Relaxed structures from a DFT study of the reaction O-AlMe(OiPr)* + NH3 → O-Al(NH2)(OiPr)* + CH4 (co-reactant's ligand exchange; following O-H* + AlMe2(OiPr) → O-AlMe(OiPr)* + CH4; the grafted Al is bonded to one O and one OH of the surface) on α-cristobalite SiO2(101) with 4.9 single silanols per nm²

They can include metastable forms and reference structures, such as a clean host or a free molecule. Learned potentials proposed many of the starting structures, and made any amorphous part.

A slab (AlC4H28NO65Si32), relaxed in r2SCAN+rVV10 with the first 40 atoms held:
131
Lattice="12.8567 0 0 -2.0524 12.6918 0 0 0 27.5" pbc="T T F"
H 7.08 2.814 6
H 3.353 5.987 6
H -0.375 9.16 6
H 8.755 12.333 6
H 1.73 0.184 6.474
H 10.859 3.357 6.474
H 7.132 6.53 6.474
H 3.405 9.703 6.474
O 5.86 1.102 7.332
O 2.133 4.275 7.332
O 11.262 7.448 7.332
O 7.535 10.621 7.332
Si 6.589 2.542 7.355
Si 2.862 5.715 7.355
Si -0.866 8.888 7.355
Si 8.264 12.061 7.355
Si 2.254 0.294 7.843
O 9.266 0.518 7.774
Si 11.383 3.467 7.843
O 5.539 3.691 7.774
Si 7.656 6.64 7.843
O 1.812 6.864 7.774
Si 3.929 9.813 7.843
O 10.942 10.037 7.774
O 0 2.816 7.898
O 9.129 5.989 7.898
O 5.402 9.162 7.898
O 1.675 12.335 7.898
Si 5.232 0.017 8.345
O 2.383 1.84 8.29
Si 1.505 3.19 8.345
O 11.512 5.013 8.29
Si 10.634 6.363 8.345
O 7.785 8.186 8.29
Si 6.907 9.536 8.345
O 4.058 11.358 8.29
O 7.806 2.577 8.414
O 4.078 5.75 8.414
O 0.351 8.923 8.414
O 9.48 12.096 8.414
Si 9.101 1.72 8.849
O 10.41 2.669 8.867
Si 5.379 4.893 8.851
O 6.682 5.847 8.863
Si 1.651 8.065 8.85
O 2.954 9.019 8.864
Si 10.776 11.24 8.854
O -0.775 12.192 8.866
O 5.231 0.642 9.838
O 1.532 3.808 9.832
O 10.685 6.984 9.834
O 6.963 10.182 9.818
O 8.865 1.161 10.344
O 1.465 7.474 10.343
O 5.194 4.328 10.351
O 10.55 10.69 10.358
O 9.288 5.245 11.22
O 5.543 8.467 11.195
Si 4.629 0.388 11.321
O 0.168 2.099 11.309
Si 0.923 3.535 11.294
Si 10.04 6.678 11.274
Si 6.31 9.892 11.257
O 1.776 11.674 11.296
O -0.14 4.711 11.635
O 8.998 7.854 11.636
O 5.277 11.072 11.611
O 3.643 1.602 11.73
O 10.892 0.657 11.945
Si 9.414 1.296 11.857
Si 5.715 4.522 11.871
Si 1.985 7.687 11.862
Si 11.082 10.807 11.883
O -0.299 10.186 12.006
O 7.183 3.876 12.063
O 3.459 7.064 12.07
O 9.561 2.847 12.317
O 5.86 6.085 12.265
Si 4.999 7.449 12.337
O 2.083 9.238 12.26
O 5.836 0.373 12.399
Si 12.399 1.046 12.371
O 2.091 3.608 12.396
Si 8.723 4.228 12.353
O 11.193 6.674 12.414
O 7.481 9.887 12.374
Si 1.224 10.61 12.399
O -1.686 12.348 12.396
O 8.413 0.501 12.838
Si 3.412 2.77 12.838
Si -0.303 5.87 12.75
O 0.957 6.871 12.823
Si 8.777 9.004 12.756
O 10.068 9.976 12.841
Si 5.088 12.189 12.773
O 4.687 3.772 12.852
O 8.886 4.949 13.814
O 5.164 8.169 13.794
O 12.497 1.655 13.88
O 1.347 11.208 13.854
H 12.349 2.599 13.997
H 9.742 4.842 14.243
O -0.526 5.142 14.203
H 6.062 8.186 14.154
O 8.428 8.297 14.184
H 4.793 10.504 14.191
O 4.928 11.459 14.211
O 3.099 2.224 14.312
H 8.68 7.37 14.27
H 6.519 1.801 14.618
H 3.768 1.661 14.826
H 0.152 5.29 14.865
H 1.778 0.855 15.034
H -1.072 12.128 15.038
Al 1.442 11.786 15.476
N -0.353 12.651 15.53
O 4.434 0.558 15.645
C 6.334 2.016 15.672
H 5.712 2.914 15.728
H 7.291 2.23 16.152
H 4.241 12.662 16.296
C 5.64 0.848 16.351
H 1.337 0.168 16.455
H 1.058 9.537 16.655
C 1.64 10.439 16.87
H 2.683 10.119 16.963
C 5.32 1.15 17.806
H 4.657 2.016 17.871
H 1.336 10.789 17.861
H 4.827 0.297 18.277
H 6.231 1.37 18.367

A slab (AlC4H28NO65Si32), relaxed in r2SCAN+rVV10 with the first 40 atoms held:
131
Lattice="12.8567 0 0 -2.0524 12.6918 0 0 0 27.5" pbc="T T F"
H 7.08 2.814 6
H 3.353 5.987 6
H -0.375 9.16 6
H 8.755 12.333 6
H 1.73 0.184 6.474
H 10.859 3.357 6.474
H 7.132 6.53 6.474
H 3.405 9.703 6.474
O 5.86 1.102 7.332
O 2.133 4.275 7.332
O 11.262 7.448 7.332
O 7.535 10.621 7.332
Si 6.589 2.542 7.355
Si 2.862 5.715 7.355
Si -0.866 8.888 7.355
Si 8.264 12.061 7.355
Si 2.254 0.294 7.843
O 9.266 0.518 7.774
Si 11.383 3.467 7.843
O 5.539 3.691 7.774
Si 7.656 6.64 7.843
O 1.812 6.864 7.774
Si 3.929 9.813 7.843
O 10.942 10.037 7.774
O 0 2.816 7.898
O 9.129 5.989 7.898
O 5.402 9.162 7.898
O 1.675 12.335 7.898
Si 5.232 0.017 8.345
O 2.383 1.84 8.29
Si 1.505 3.19 8.345
O 11.512 5.013 8.29
Si 10.634 6.363 8.345
O 7.785 8.186 8.29
Si 6.907 9.536 8.345
O 4.058 11.358 8.29
O 7.806 2.577 8.414
O 4.078 5.75 8.414
O 0.351 8.923 8.414
O 9.48 12.096 8.414
Si 10.774 11.236 8.843
Si 9.111 1.719 8.857
O 10.408 2.681 8.863
Si 5.377 4.892 8.859
O 6.681 5.846 8.864
Si 1.65 8.065 8.85
O 2.953 9.019 8.864
O -0.778 12.189 8.868
O 5.229 0.648 9.836
O 1.503 3.857 9.807
O 10.676 7.009 9.821
O 6.943 10.178 9.823
O 1.456 7.478 10.342
O 10.513 10.638 10.32
O 8.987 1.15 10.368
O 5.192 4.336 10.368
O 9.224 5.335 11.221
O 5.514 8.51 11.248
Si 4.61 0.412 11.314
O 0.155 2.163 11.295
Si 0.883 3.613 11.267
Si 10.004 6.753 11.256
Si 6.293 9.93 11.273
O 1.756 11.699 11.298
O -0.169 4.785 11.631
O 8.978 7.953 11.59
O 5.28 11.134 11.619
O 3.615 1.63 11.699
Si 11.078 10.805 11.82
Si 9.454 1.369 11.908
Si 5.682 4.538 11.902
Si 1.954 7.703 11.867
O -0.316 10.153 11.935
O 7.158 3.926 12.125
O 3.425 7.078 12.088
O 10.933 0.784 12.213
O 2.078 9.261 12.243
O -1.637 12.366 12.218
O 9.547 2.939 12.28
O 2.082 3.697 12.334
O 5.806 6.104 12.291
O 5.81 0.414 12.4
Si 12.506 1.086 12.396
Si 8.701 4.308 12.367
O 11.152 6.778 12.396
Si 4.958 7.475 12.37
O 7.467 9.947 12.39
Si 1.187 10.611 12.366
Si 8.772 9.066 12.747
O 8.395 0.588 12.84
Si 3.351 2.797 12.798
Si -0.372 5.938 12.753
O 0.908 6.917 12.826
O 10.061 10.05 12.842
Si 5.086 12.26 12.773
O 4.655 3.758 12.878
O 8.914 5.021 13.823
O 5.106 8.177 13.836
O 1.234 11.202 13.829
O 0.015 1.643 13.893
H 0.941 1.945 14.005
O 2.835 2.22 14.21
H 9.812 4.965 14.177
O -0.719 5.276 14.204
H 8.696 7.399 14.232
H 5.998 8.203 14.205
O 8.465 8.334 14.17
H 4.734 10.611 14.224
O 4.937 11.553 14.225
H -0.132 4.595 14.541
H 5.883 1.77 14.682
H 3.337 1.583 14.827
H 0.884 0.056 14.972
H -1.357 11.16 15.272
Al 1.128 11.625 15.489
N -0.844 11.985 15.576
O 3.834 0.527 15.795
C 5.772 1.955 15.751
H 5.183 2.867 15.882
H 6.765 2.123 16.171
H 3.683 12.589 16.302
C 5.098 0.78 16.432
H 1.134 9.269 16.498
H -1.171 12.203 16.513
C 1.529 10.243 16.802
H 2.608 10.108 16.928
H 1.128 10.455 17.799
C 4.875 1.023 17.913
H 4.227 1.891 18.057
H 4.404 0.156 18.38
H 5.823 1.212 18.42

A slab (AlC4H28NO65Si32), relaxed in r2SCAN+rVV10 with the first 40 atoms held:
131
Lattice="12.8567 0 0 -2.0524 12.6918 0 0 0 27.5" pbc="T T F"
H 7.08 2.814 6
H 3.353 5.987 6
H -0.375 9.16 6
H 8.755 12.333 6
H 1.73 0.184 6.474
H 10.859 3.357 6.474
H 7.132 6.53 6.474
H 3.405 9.703 6.474
O 5.86 1.102 7.332
O 2.133 4.275 7.332
O 11.262 7.448 7.332
O 7.535 10.621 7.332
Si 6.589 2.542 7.355
Si 2.862 5.715 7.355
Si -0.866 8.888 7.355
Si 8.264 12.061 7.355
Si 2.254 0.294 7.843
O 9.266 0.518 7.774
Si 11.383 3.467 7.843
O 5.539 3.691 7.774
Si 7.656 6.64 7.843
O 1.812 6.864 7.774
Si 3.929 9.813 7.843
O 10.942 10.037 7.774
O 0 2.816 7.898
O 9.129 5.989 7.898
O 5.402 9.162 7.898
O 1.675 12.335 7.898
Si 5.232 0.017 8.345
O 2.383 1.84 8.29
Si 1.505 3.19 8.345
O 11.512 5.013 8.29
Si 10.634 6.363 8.345
O 7.785 8.186 8.29
Si 6.907 9.536 8.345
O 4.058 11.358 8.29
O 7.806 2.577 8.414
O 4.078 5.75 8.414
O 0.351 8.923 8.414
O 9.48 12.096 8.414
Si 9.108 1.719 8.857
O 10.407 2.678 8.864
Si 5.378 4.893 8.855
O 6.681 5.847 8.863
Si 1.65 8.065 8.853
O 2.954 9.018 8.863
Si 10.778 11.238 8.85
O -0.777 12.193 8.865
O 5.228 0.654 9.83
O 1.515 3.842 9.817
O 10.656 7.003 9.824
O 6.942 10.178 9.821
O 1.453 7.484 10.347
O 10.56 10.658 10.342
O 8.948 1.15 10.363
O 5.194 4.339 10.364
O 0.069 2.168 11.24
O 9.184 5.349 11.239
O 5.462 8.527 11.224
Si 4.573 0.425 11.29
Si 0.837 3.597 11.252
Si 9.972 6.764 11.257
Si 6.256 9.939 11.254
O 1.72 11.712 11.274
O 3.582 1.655 11.641
O -0.193 4.796 11.587
O 8.954 7.973 11.582
O 5.243 11.152 11.57
Si 9.394 1.366 11.908
Si 5.649 4.56 11.904
Si 1.919 7.715 11.882
Si 11.06 10.853 11.869
O 3.391 7.102 12.132
O -0.333 10.227 12.081
O 10.869 0.78 12.209
O 7.117 3.949 12.175
O 9.489 2.936 12.279
O 5.772 6.127 12.283
O 2.037 9.275 12.252
O -1.682 12.42 12.252
O 5.761 0.436 12.39
Si 12.431 1.125 12.385
O 1.99 3.629 12.378
Si 8.668 4.319 12.387
O 11.125 6.787 12.393
Si 4.93 7.501 12.368
O 7.409 9.951 12.391
Si 1.202 10.657 12.406
Si -0.406 5.925 12.732
Si 8.731 9.088 12.738
Si 5.021 12.253 12.741
O 8.336 0.574 12.839
Si 3.318 2.786 12.778
O 0.867 6.914 12.823
O 10.004 10.083 12.834
O 4.589 3.791 12.851
O -0.113 1.788 13.849
O 8.914 5.018 13.844
O 5.133 8.224 13.822
O 1.393 11.291 13.843
H 0.828 1.969 14.01
H 4.844 10.528 14.148
O 2.931 2.143 14.207
H 9.829 4.993 14.157
O -0.757 5.207 14.156
H 6.035 8.208 14.169
O 8.403 8.348 14.154
O 4.779 11.492 14.158
H -0.343 4.357 14.336
H 8.702 7.437 14.251
H 3.644 1.627 14.727
H 6.444 1.333 14.918
H 1.827 0.414 15.382
H 5.073 3.336 15.43
Al 1.91 11.777 15.418
O 4.575 0.724 15.519
C 5.828 1.342 15.826
H -0.637 11.591 15.833
N 0.047 12.327 15.981
C 5.58 2.787 16.223
H 3.387 9.859 16.273
H 6.527 3.288 16.427
C 2.501 10.384 16.642
H 4.707 12.248 16.614
H 1.727 9.62 16.769
C 6.554 0.581 16.919
H -0.039 12.645 16.941
H 7.506 1.067 17.142
H 4.964 2.829 17.125
H 2.75 10.759 17.638
H 5.953 0.568 17.832

A slab (AlC4H28NO65Si32), relaxed in r2SCAN+rVV10 with the first 40 atoms held:
131
Lattice="12.8567 0 0 -2.0524 12.6918 0 0 0 27.5" pbc="T T F"
H 7.08 2.814 6
H 3.353 5.987 6
H -0.375 9.16 6
H 8.755 12.333 6
H 1.73 0.184 6.474
H 10.859 3.357 6.474
H 7.132 6.53 6.474
H 3.405 9.703 6.474
O 5.86 1.102 7.332
O 2.133 4.275 7.332
O 11.262 7.448 7.332
O 7.535 10.621 7.332
Si 6.589 2.542 7.355
Si 2.862 5.715 7.355
Si -0.866 8.888 7.355
Si 8.264 12.061 7.355
Si 2.254 0.294 7.843
O 9.266 0.518 7.774
Si 11.383 3.467 7.843
O 5.539 3.691 7.774
Si 7.656 6.64 7.843
O 1.812 6.864 7.774
Si 3.929 9.813 7.843
O 10.942 10.037 7.774
O 0 2.816 7.898
O 9.129 5.989 7.898
O 5.402 9.162 7.898
O 1.675 12.335 7.898
Si 5.232 0.017 8.345
O 2.383 1.84 8.29
Si 1.505 3.19 8.345
O 11.512 5.013 8.29
Si 10.634 6.363 8.345
O 7.785 8.186 8.29
Si 6.907 9.536 8.345
O 4.058 11.358 8.29
O 7.806 2.577 8.414
O 4.078 5.75 8.414
O 0.351 8.923 8.414
O 9.48 12.096 8.414
Si 9.112 1.723 8.843
Si 10.772 11.236 8.847
O 10.408 2.683 8.863
Si 5.377 4.89 8.856
O 6.678 5.848 8.863
Si 1.648 8.065 8.855
O 2.955 9.017 8.865
O -0.775 12.184 8.866
O 1.539 3.851 9.811
O 10.672 7.017 9.818
O 6.925 10.154 9.836
O 5.249 0.614 9.853
O 8.975 1.145 10.344
O 10.485 10.658 10.324
O 5.2 4.306 10.353
O 1.448 7.501 10.356
O 0.187 2.116 11.226
O 9.192 5.361 11.2
Si 4.612 0.363 11.321
Si 0.912 3.564 11.262
Si 10.002 6.76 11.254
O 5.496 8.529 11.331
Si 6.294 9.936 11.3
O 1.787 11.637 11.309
O -0.155 4.729 11.614
O 8.989 7.964 11.608
O 5.309 11.17 11.639
O 3.618 1.581 11.685
Si 11.075 10.81 11.821
Si 9.498 1.402 11.853
Si 5.69 4.505 11.887
Si 1.928 7.675 11.893
O -0.328 10.124 11.857
O 10.954 0.776 12.138
O 7.172 3.903 12.116
O 3.406 7.059 12.099
O 9.601 2.971 12.206
O -1.61 12.364 12.227
Si 8.712 4.311 12.342
O 5.798 6.076 12.254
O 5.791 0.37 12.446
Si 12.524 1.08 12.367
O 2.087 3.623 12.362
O 11.158 6.737 12.386
Si 4.941 7.436 12.397
O 2.032 9.219 12.353
O 7.472 9.967 12.411
Si 1.14 10.584 12.372
Si -0.382 5.866 12.744
O 8.429 0.661 12.812
Si 3.374 2.736 12.805
O 0.895 6.853 12.836
Si 8.78 9.08 12.761
O 10.068 10.053 12.844
Si 5.133 12.327 12.754
O 4.669 3.716 12.858
O -0.066 1.742 13.831
O 8.939 4.988 13.81
O 1.085 11.21 13.82
O 5.066 8.035 13.909
H 0.863 1.761 14.119
H 9.848 4.948 14.139
O 2.955 2.124 14.232
O -0.741 5.161 14.171
H 5.968 8.158 14.23
O 8.43 8.363 14.181
H -0.34 4.302 14.346
H 8.767 7.471 14.316
O 5.083 11.67 14.26
H 3.498 1.427 14.714
H 5.941 11.681 14.695
H 2.915 9.325 15.033
H 3.874 10.636 15.139
H 6.632 1.393 15.539
Al 1.502 11.406 15.477
O 4.226 0.325 15.598
H 5.443 2.699 15.623
N 3.064 10.174 15.576
C 5.925 1.902 16.195
H 3.337 9.878 16.507
C 4.879 0.927 16.711
H -0.076 9.789 16.695
C 0.234 10.829 16.838
H -0.68 11.431 16.809
H 6.474 2.357 17.022
H 3.348 2.397 17.053
H 5.39 0.139 17.292
C 3.859 1.608 17.61
H 0.625 10.907 17.858
H 3.113 0.894 17.958
H 4.343 2.057 18.48

A slab (AlC4H25O65Si32), relaxed in r2SCAN+rVV10 with the first 40 atoms held:
127
Lattice="12.8567 0 0 -2.0524 12.6918 0 0 0 27.5" pbc="T T F"
H 7.08 2.814 6
H 3.353 5.987 6
H -0.375 9.16 6
H 8.755 12.333 6
H 1.73 0.184 6.474
H 10.859 3.357 6.474
H 7.132 6.53 6.474
H 3.405 9.703 6.474
O 5.86 1.102 7.332
O 2.133 4.275 7.332
O 11.262 7.448 7.332
O 7.535 10.621 7.332
Si 6.589 2.542 7.355
Si 2.862 5.715 7.355
Si -0.866 8.888 7.355
Si 8.264 12.061 7.355
Si 2.254 0.294 7.843
O 9.266 0.518 7.774
Si 11.383 3.467 7.843
O 5.539 3.691 7.774
Si 7.656 6.64 7.843
O 1.812 6.864 7.774
Si 3.929 9.813 7.843
O 10.942 10.037 7.774
O 0 2.816 7.898
O 9.129 5.989 7.898
O 5.402 9.162 7.898
O 1.675 12.335 7.898
Si 5.232 0.017 8.345
O 2.383 1.84 8.29
Si 1.505 3.19 8.345
O 11.512 5.013 8.29
Si 10.634 6.363 8.345
O 7.785 8.186 8.29
Si 6.907 9.536 8.345
O 4.058 11.358 8.29
O 7.806 2.577 8.414
O 4.078 5.75 8.414
O 0.351 8.923 8.414
O 9.48 12.096 8.414
Si 9.106 1.719 8.856
O 10.407 2.675 8.865
Si 5.378 4.894 8.855
O 6.68 5.85 8.862
Si 1.65 8.063 8.851
O 2.952 9.02 8.863
Si 10.782 11.236 8.855
O -0.777 12.197 8.862
O 5.217 0.676 9.817
O 1.517 3.833 9.822
O 10.644 7.001 9.826
O 6.938 10.19 9.818
O 1.459 7.462 10.336
O 8.926 1.147 10.363
O 5.199 4.344 10.363
O 10.606 10.651 10.351
O 5.45 8.534 11.208
Si 6.254 9.936 11.247
Si 4.518 0.47 11.257
O 0.029 2.209 11.255
Si 0.832 3.618 11.263
O 9.176 5.362 11.262
Si 9.967 6.777 11.267
O 1.678 11.754 11.256
O 3.555 1.707 11.614
O -0.178 4.843 11.571
O 8.953 7.994 11.588
O 5.226 11.145 11.573
Si 9.392 1.37 11.902
Si 5.643 4.573 11.905
Si 1.918 7.725 11.867
Si 11.073 10.882 11.889
O 3.39 7.116 12.142
O 10.856 0.776 12.195
O 7.108 3.958 12.185
O 2.048 9.297 12.17
O -0.324 10.275 12.181
O -1.683 12.457 12.222
O 5.732 0.481 12.344
O 9.467 2.933 12.281
O 5.776 6.143 12.277
Si 12.417 1.146 12.395
O 1.975 3.649 12.402
Si 8.659 4.325 12.405
O 11.121 6.806 12.4
Si 4.931 7.513 12.365
O 7.393 9.968 12.392
Si 1.231 10.679 12.408
Si -0.401 5.951 12.734
Si 8.729 9.114 12.74
Si 4.984 12.308 12.654
O 8.326 0.557 12.838
Si 3.306 2.808 12.794
O 4.571 3.823 12.845
O 0.862 6.957 12.826
O 9.991 10.117 12.827
O 5.161 8.259 13.804
O 1.595 11.278 13.832
O -0.167 1.795 13.861
O 8.912 4.997 13.868
O -0.744 5.22 14.148
O 4.562 11.517 14.085
H 0.751 1.761 14.173
O 2.974 2.131 14.21
H 9.826 4.963 14.185
H 6.053 8.172 14.171
O 8.373 8.394 14.157
H 4.947 10.632 14.204
H 8.775 7.538 14.339
H -0.29 4.395 14.351
H 3.661 1.554 14.667
H 6.892 2.115 14.715
Al 2.811 11.63 15.008
H 5.603 3.203 15.242
O 4.78 0.64 15.346
C 6.332 2.466 15.584
H 3.296 9.34 16.037
C 5.629 1.315 16.282
H 7.03 2.961 16.262
C 3.115 10.345 16.43
H 6.389 0.604 16.641
H 4.027 2.474 17.122
H 2.246 10.266 17.088
H 3.968 10.599 17.066
C 4.799 1.78 17.463
H 4.311 0.933 17.946
H 5.42 2.291 18.202

A slab (AlC4H25O65Si32), relaxed in r2SCAN+rVV10 with the first 40 atoms held:
127
Lattice="12.8567 0 0 -2.0524 12.6918 0 0 0 27.5" pbc="T T F"
H 7.08 2.814 6
H 3.353 5.987 6
H -0.375 9.16 6
H 8.755 12.333 6
H 1.73 0.184 6.474
H 10.859 3.357 6.474
H 7.132 6.53 6.474
H 3.405 9.703 6.474
O 5.86 1.102 7.332
O 2.133 4.275 7.332
O 11.262 7.448 7.332
O 7.535 10.621 7.332
Si 6.589 2.542 7.355
Si 2.862 5.715 7.355
Si -0.866 8.888 7.355
Si 8.264 12.061 7.355
Si 2.254 0.294 7.843
O 9.266 0.518 7.774
Si 11.383 3.467 7.843
O 5.539 3.691 7.774
Si 7.656 6.64 7.843
O 1.812 6.864 7.774
Si 3.929 9.813 7.843
O 10.942 10.037 7.774
O 0 2.816 7.898
O 9.129 5.989 7.898
O 5.402 9.162 7.898
O 1.675 12.335 7.898
Si 5.232 0.017 8.345
O 2.383 1.84 8.29
Si 1.505 3.19 8.345
O 11.512 5.013 8.29
Si 10.634 6.363 8.345
O 7.785 8.186 8.29
Si 6.907 9.536 8.345
O 4.058 11.358 8.29
O 7.806 2.577 8.414
O 4.078 5.75 8.414
O 0.351 8.923 8.414
O 9.48 12.096 8.414
Si 9.107 1.719 8.855
O 10.407 2.675 8.865
Si 5.378 4.894 8.855
O 6.68 5.85 8.862
Si 1.65 8.063 8.851
O 2.953 9.02 8.863
Si 10.782 11.237 8.856
O -0.777 12.197 8.862
O 5.219 0.675 9.817
O 1.515 3.838 9.82
O 10.643 7.001 9.826
O 6.932 10.19 9.82
O 1.46 7.463 10.337
O 8.928 1.147 10.362
O 5.198 4.34 10.362
O 10.608 10.652 10.352
O 5.448 8.536 11.215
Si 4.519 0.472 11.256
O 0.032 2.21 11.251
Si 0.831 3.622 11.259
O 9.17 5.366 11.264
Si 9.965 6.779 11.267
Si 6.251 9.938 11.25
O 1.681 11.754 11.258
O 3.553 1.708 11.607
O -0.183 4.844 11.568
O 8.954 7.999 11.587
O 5.223 11.147 11.581
Si 9.395 1.373 11.9
Si 5.642 4.569 11.904
Si 1.918 7.724 11.869
Si 11.075 10.885 11.89
O 3.389 7.116 12.146
O 10.859 0.781 12.195
O 7.108 3.954 12.184
O 2.047 9.296 12.173
O -0.322 10.279 12.184
O -1.681 12.46 12.222
O 5.731 0.486 12.346
O 9.47 2.936 12.276
O 5.774 6.139 12.273
Si 12.42 1.15 12.393
O 1.977 3.658 12.394
Si 8.657 4.325 12.404
O 11.118 6.807 12.401
Si 4.93 7.509 12.369
O 7.394 9.972 12.393
Si 1.234 10.68 12.411
Si -0.404 5.951 12.733
Si 8.73 9.118 12.74
Si 4.984 12.315 12.658
O 8.329 0.56 12.835
Si 3.301 2.807 12.787
O 4.573 3.816 12.847
O 0.859 6.957 12.824
O 9.992 10.12 12.827
O 5.164 8.245 13.812
O 1.601 11.281 13.833
O -0.161 1.804 13.857
O 8.909 4.995 13.869
O -0.746 5.215 14.146
O 4.562 11.537 14.096
H 0.759 1.773 14.164
O 2.955 2.125 14.198
H 9.822 4.961 14.187
H 6.058 8.162 14.172
O 8.375 8.396 14.157
H 4.958 10.66 14.232
H -0.301 4.383 14.338
H 8.782 7.543 14.34
H 3.638 1.545 14.66
H 7.127 1.815 14.949
H 5.863 3.05 15.043
Al 2.807 11.643 15.017
O 4.744 0.649 15.362
C 6.447 2.335 15.627
H 3.329 9.358 16.03
C 5.522 1.358 16.333
H 7.049 2.89 16.349
C 3.118 10.354 16.434
H 3.976 2.79 16.771
H 6.13 0.631 16.892
H 2.239 10.246 17.075
H 3.954 10.618 17.088
C 4.586 2.056 17.303
H 3.921 1.335 17.78
H 5.151 2.575 18.08

A slab (AlC3H24NO65Si32), relaxed in r2SCAN+rVV10 with the first 40 atoms held:
126
Lattice="12.8567 0 0 -2.0524 12.6918 0 0 0 27.5" pbc="T T F"
H 7.08 2.814 6
H 3.353 5.987 6
H -0.375 9.16 6
H 8.755 12.333 6
H 1.73 0.184 6.474
H 10.859 3.357 6.474
H 7.132 6.53 6.474
H 3.405 9.703 6.474
O 5.86 1.102 7.332
O 2.133 4.275 7.332
O 11.262 7.448 7.332
O 7.535 10.621 7.332
Si 6.589 2.542 7.355
Si 2.862 5.715 7.355
Si -0.866 8.888 7.355
Si 8.264 12.061 7.355
Si 2.254 0.294 7.843
O 9.266 0.518 7.774
Si 11.383 3.467 7.843
O 5.539 3.691 7.774
Si 7.656 6.64 7.843
O 1.812 6.864 7.774
Si 3.929 9.813 7.843
O 10.942 10.037 7.774
O 0 2.816 7.898
O 9.129 5.989 7.898
O 5.402 9.162 7.898
O 1.675 12.335 7.898
Si 5.232 0.017 8.345
O 2.383 1.84 8.29
Si 1.505 3.19 8.345
O 11.512 5.013 8.29
Si 10.634 6.363 8.345
O 7.785 8.186 8.29
Si 6.907 9.536 8.345
O 4.058 11.358 8.29
O 7.806 2.577 8.414
O 4.078 5.75 8.414
O 0.351 8.923 8.414
O 9.48 12.096 8.414
Si 9.107 1.72 8.853
O 10.407 2.677 8.865
Si 5.378 4.892 8.853
O 6.679 5.85 8.862
Si 1.649 8.063 8.85
O 2.952 9.02 8.863
Si 10.783 11.237 8.856
O -0.777 12.198 8.862
O 5.214 0.681 9.814
O 1.52 3.845 9.815
O 10.647 7.004 9.825
O 6.916 10.183 9.826
O 1.455 7.458 10.333
O 8.936 1.146 10.36
O 5.201 4.317 10.352
O 10.62 10.655 10.355
O 0.048 2.212 11.245
Si 4.524 0.476 11.257
Si 0.838 3.628 11.255
O 9.159 5.385 11.261
Si 9.967 6.79 11.266
O 5.447 8.548 11.261
Si 6.253 9.947 11.272
O 1.705 11.747 11.267
O 3.542 1.697 11.618
O -0.183 4.843 11.564
O 8.967 8.017 11.586
O 5.238 11.166 11.615
Si 9.416 1.389 11.889
Si 5.653 4.552 11.891
Si 1.925 7.709 11.863
Si 11.093 10.891 11.892
O 3.392 7.088 12.127
O 10.876 0.787 12.187
O 9.501 2.955 12.248
O 7.118 3.935 12.174
O 5.787 6.124 12.236
O 2.058 9.28 12.17
O -0.304 10.286 12.19
O -1.662 12.466 12.222
O 5.741 0.513 12.338
Si 12.436 1.155 12.389
O 1.984 3.67 12.388
Si 8.663 4.329 12.394
O 11.121 6.806 12.401
Si 4.93 7.483 12.38
O 7.411 9.986 12.4
Si 1.258 10.668 12.413
Si -0.403 5.948 12.731
Si 8.745 9.131 12.744
Si 5.001 12.355 12.667
O 8.348 0.598 12.838
Si 3.302 2.812 12.787
O 4.583 3.807 12.84
O 0.864 6.949 12.824
O 10.01 10.132 12.833
O 1.637 11.256 13.839
O -0.148 1.813 13.852
O 8.91 4.983 13.866
O 5.131 8.143 13.855
O -0.744 5.209 14.143
O 4.558 11.678 14.137
H 0.773 1.789 14.159
O 2.943 2.149 14.205
H 9.826 4.954 14.179
H 6.028 8.118 14.21
O 8.399 8.41 14.162
H -0.309 4.37 14.325
H 8.817 7.564 14.35
H 5.064 10.958 14.542
H 3.611 1.576 14.693
H 6.916 1.976 14.803
Al 2.808 11.687 15.021
H 5.652 3.162 15.153
O 4.678 0.666 15.437
C 6.323 2.426 15.601
H 3.032 9.536 16.229
H 7.004 2.949 16.276
N 3.25 10.518 16.298
C 5.525 1.374 16.351
H 6.226 0.657 16.805
H 3.956 2.685 17.009
H 3.334 10.758 17.273
C 4.667 1.98 17.446
H 4.104 1.205 17.968
H 5.282 2.515 18.171
